Relaxed structures: P21/c Mg3P2O8(011) on P21 HfZrO4(102) [ferroelectric hafnia (210)]

1 cell of Mg3P2O8(011) on 1 of HfZrO4(102), with [100] along [010]; the film is strained by +4.0% and −1.5% in the plane and −0.6% along its normal. The learned potential PET-MAD placed the film on the substrate, for up to three pairs of terminations. DFT then relaxed up to 6 Å on each side of the interface, with the rest of the substrate held and the rest of the film rigid, and the same atoms of each slab alone.

The interface (16 Hf, 24 Mg, 128 O, 16 P and 16 Zr atoms), relaxed in r2SCAN+rVV10:
200
Lattice="5.0603 0 0 0 11.3636 0 0 0 56" pbc="T T F"
O 3.863 0.816 7.581
O 4.167 6.34 7.557
Hf 4.895 10.657 8.248
O 3.683 9.043 8.348
Zr 2.976 5.015 8.371
O 4.101 3.392 8.547
O 1.099 8.945 8.521
O 1.585 3.357 8.63
O 1.571 0.053 8.945
Hf 2.758 1.746 8.981
Zr 4.928 7.431 9.078
O 1.618 6.195 9.283
Zr 2.411 9.535 9.963
O 4.12 10.899 10.049
O 4.08 5.517 10.095
Hf 0.184 3.65 10.24
O 3.896 2.052 10.661
O 3.73 8.04 10.792
O 1.351 1.99 10.875
O 1.188 7.996 10.99
O 1.826 4.446 11.287
Hf 2.453 6.366 11.313
Zr 0.037 0.485 11.635
O 1.762 10.671 11.602
O 4.407 3.862 12.304
Zr 2.586 2.762 12.392
Hf 5.035 8.244 12.658
O 4.311 10.126 12.668
O 3.782 6.528 12.963
O 1.254 6.458 13.118
O 3.784 1.19 13.168
O 1.252 1.119 13.323
O 1.805 8.882 13.596
Hf 2.516 10.784 13.619
O 1.832 3.837 13.934
Zr 5.04 4.938 13.909
Zr 2.51 7.18 14.704
O 4.362 8.28 14.679
Hf 5.046 1.334 14.994
O 4.335 3.236 15.017
O 3.782 10.998 15.29
O 1.254 10.928 15.445
O 3.784 5.66 15.495
O 1.252 5.589 15.65
O 1.805 1.988 15.923
Hf 2.516 3.89 15.946
Zr 5.04 9.408 16.236
O 1.832 8.307 16.261
Zr 2.51 0.286 17.031
O 4.362 1.387 17.006
Hf 5.046 5.804 17.321
O 4.335 7.706 17.344
O 3.782 4.105 17.617
O 1.254 4.034 17.772
O 3.784 10.13 17.822
O 1.252 10.059 17.977
O 1.805 6.458 18.249
Hf 2.516 8.36 18.273
O 1.832 1.414 18.588
Zr 5.04 2.514 18.563
O 4.362 5.857 19.332
Zr 2.51 4.756 19.358
Hf 5.046 10.274 19.647
O 4.335 0.813 19.671
O 3.782 8.575 19.944
O 3.784 3.236 20.149
O 1.254 8.504 20.099
O 1.243 3.138 20.358
Hf 2.524 1.458 20.626
O 1.805 10.938 20.576
O 1.812 5.788 20.941
Zr 0.006 6.97 20.869
Zr 2.549 9.244 21.68
O 4.367 10.36 21.675
Hf 4.998 3.351 21.994
O 4.279 5.242 21.959
O 3.744 1.713 22.301
O 3.862 7.737 22.408
O 1.225 1.659 22.539
O 1.342 7.586 22.548
Hf 2.581 5.922 22.961
O 1.518 4.121 23.201
O 1.843 10.382 23.224
Zr 5.016 0.133 23.279
O 4.088 3.523 24.064
Zr 2.377 2.297 24.22
Hf 0.172 7.928 24.188
O 4.411 9.784 24.382
O 3.97 6.277 24.472
O 3.739 0.824 24.791
O 1.429 6.11 24.82
O 1.242 0.652 25.044
O 2.058 8.5 24.974
Hf 2.555 10.403 25.213
Zr 0.149 4.647 25.25
O 1.443 3.268 25.808
Mg 2.853 6.969 26.012
O 4.769 7.897 26.224
Mg 0.269 0.572 26.744
O 1.056 10.032 26.808
O 3.745 5.257 26.987
P 0.59 8.628 27.274
O 3.556 11.044 27.411
O 1.836 7.75 27.574
O 4.294 1.926 27.963
O 1.787 1.272 28.07
P 3.233 0.86 28.36
P 3.64 5.031 28.52
O 4.75 8.704 28.45
Mg 0.893 2.865 28.719
O 2.554 4.037 28.94
O 5.055 4.646 28.982
Mg 3.083 8.254 29.119
O 3.215 6.295 29.309
O 1.674 9.419 29.819
O 3.388 0.61 29.902
Mg 1.411 5.637 29.97
O 0.701 2.52 30.726
O 4.259 9.073 30.813
P 0.703 8.835 30.884
O 0.91 7.289 30.967
Mg 2.899 10.414 31.15
Mg 4.059 1.775 31.607
O 1.178 4.792 31.789
P 1.192 3.263 31.993
O 1.303 9.547 32.105
O 2.616 2.868 32.381
O 3.818 0.061 32.609
Mg 0.609 6.37 32.799
O 0.176 2.821 33.06
O 3.955 5.538 33.57
O 2.091 7.282 33.724
O 4.544 7.914 33.689
P 3.825 11.335 34.143
Mg 3.665 3.432 34.156
P 3.499 6.89 34.169
Mg 1.133 9.11 34.156
O 2.779 10.31 34.622
O 0.172 10.942 34.59
O 3.366 1.322 34.739
O 2.093 4.039 35.255
Mg 1.656 0.489 35.513
O 3.508 6.798 35.703
O 4.714 3.999 35.927
O 0.963 8.672 36.209
P 1.074 3.597 36.319
O 1.081 2.067 36.52
Mg 3.268 5.083 36.705
Mg 4.339 7.907 37.098
O 1.458 10.924 37.279
P 1.472 9.395 37.483
O 1.584 4.316 37.595
O 2.896 9 37.872
O 4.098 6.192 38.099
Mg 0.889 1.139 38.289
O 0.457 8.953 38.55
O 4.236 0.307 39.06
O 2.372 2.05 39.214
O 4.825 2.683 39.179
Mg 1.413 3.879 39.646
P 4.105 6.103 39.634
Mg 3.945 9.564 39.647
P 3.78 1.658 39.659
O 3.059 5.078 40.112
O 0.453 5.71 40.08
O 3.647 7.454 40.23
O 2.373 10.171 40.745
Mg 1.936 6.621 41.003
O 3.789 1.566 41.193
O 4.994 10.13 41.418
O 1.243 3.44 41.699
P 1.355 9.729 41.809
O 1.361 8.198 42.01
Mg 3.548 11.215 42.195
Mg 4.635 2.658 42.612
O 1.713 5.698 42.783
P 1.756 4.168 42.973
O 1.857 10.483 43.066
O 3.193 3.784 43.333
O 4.391 0.902 43.626
Mg 1.197 7.29 43.858
O 0.753 3.691 44.046
O 4.52 6.536 44.591
O 2.676 8.291 44.762
O 0.08 8.881 44.791
Mg 1.671 10.084 45.01
Mg 4.223 4.411 45.123
P 4.313 0.879 45.168
P 4.074 7.863 45.283
O 0.625 0.432 45.703
O 3.905 2.273 45.668
O 3.174 11.32 45.651
O 2.562 4.97 46.093
Mg 2.08 1.644 46.31
O 4.029 7.743 46.794
O 0.142 4.928 46.882
P 1.597 4.537 47.256
O 1.628 3.028 47.463
Mg 3.717 6.004 47.535
O 2.117 5.344 48.449

The strained slab of P21/c Mg3P2O8(011) alone (24 Mg, 64 O and 16 P atoms), relaxed in r2SCAN+rVV10:
104
Lattice="5.0603 0 0 0 11.3636 0 0 0 38.4" pbc="T T F"
O 0.446 7.647 7.649
Mg 3.901 6.982 8.55
O 0.927 9.955 8.64
P 0.963 8.447 8.846
O 2.42 8.063 9.214
O 3.577 5.246 9.303
Mg 0.471 11.349 9.782
O 0.004 8.005 10.01
O 1.925 1.194 10.396
O 4.434 1.671 10.441
O 3.704 10.717 10.425
P 3.53 5.127 10.813
P 3.299 0.747 10.929
Mg 3.398 8.578 10.974
Mg 0.877 2.904 11.088
O 2.461 4.114 11.302
O 4.925 4.697 11.338
O 3.084 6.458 11.501
O 1.805 9.307 12.054
Mg 1.344 5.702 12.237
O 3.229 0.726 12.471
O 4.425 9.212 12.764
O 0.701 2.506 13.033
P 0.801 8.825 13.125
O 0.842 7.294 13.313
Mg 2.983 10.332 13.491
Mg 4.068 1.775 13.907
O 1.187 4.791 14.088
P 1.201 3.262 14.292
O 1.312 9.547 14.404
O 2.625 2.867 14.681
O 3.827 0.06 14.909
Mg 0.618 6.37 15.098
O 0.185 2.821 15.359
O 3.964 5.538 15.869
O 2.1 7.282 16.023
O 4.553 7.914 15.988
P 3.834 11.334 16.443
Mg 3.674 3.431 16.456
P 3.508 6.889 16.468
Mg 1.142 9.11 16.455
O 2.788 10.309 16.921
O 0.181 10.941 16.889
O 3.375 1.322 17.039
O 2.102 4.038 17.554
Mg 1.665 0.489 17.812
O 3.517 6.797 18.002
O 4.723 3.998 18.227
O 0.972 8.671 18.508
P 1.083 3.596 18.618
O 1.09 2.066 18.819
Mg 3.277 5.083 19.004
Mg 4.348 7.906 19.397
O 1.467 10.923 19.578
P 1.481 9.394 19.782
O 1.593 4.315 19.894
O 2.905 8.999 20.171
O 4.107 6.192 20.399
Mg 0.898 1.138 20.588
O 0.465 8.952 20.849
O 4.245 0.306 21.36
O 2.38 2.05 21.514
O 4.833 2.682 21.478
Mg 1.422 3.878 21.945
P 4.114 6.102 21.933
Mg 3.954 9.563 21.946
P 3.788 1.657 21.958
O 3.068 5.077 22.411
O 0.461 5.71 22.379
O 3.656 7.453 22.529
O 2.382 10.17 23.045
Mg 1.945 6.62 23.302
O 3.797 1.566 23.492
O 5.003 10.13 23.717
O 1.252 3.439 23.998
P 1.364 9.728 24.109
O 1.37 8.198 24.309
Mg 3.557 11.214 24.494
Mg 4.644 2.658 24.911
O 1.722 5.697 25.082
P 1.765 4.167 25.272
O 1.865 10.482 25.365
O 3.202 3.783 25.632
O 4.4 0.901 25.925
Mg 1.206 7.289 26.157
O 0.762 3.69 26.345
O 4.529 6.535 26.89
O 2.685 8.291 27.061
O 0.088 8.881 27.09
Mg 1.68 10.084 27.309
Mg 4.232 4.411 27.422
P 4.322 0.878 27.467
P 4.083 7.863 27.582
O 0.634 0.431 28.002
O 3.914 2.273 27.967
O 3.183 11.319 27.95
O 2.571 4.969 28.392
Mg 2.089 1.643 28.61
O 4.037 7.742 29.093
O 0.151 4.928 29.181
P 1.606 4.537 29.555
O 1.637 3.027 29.762
Mg 3.725 6.004 29.834
O 2.126 5.343 30.748
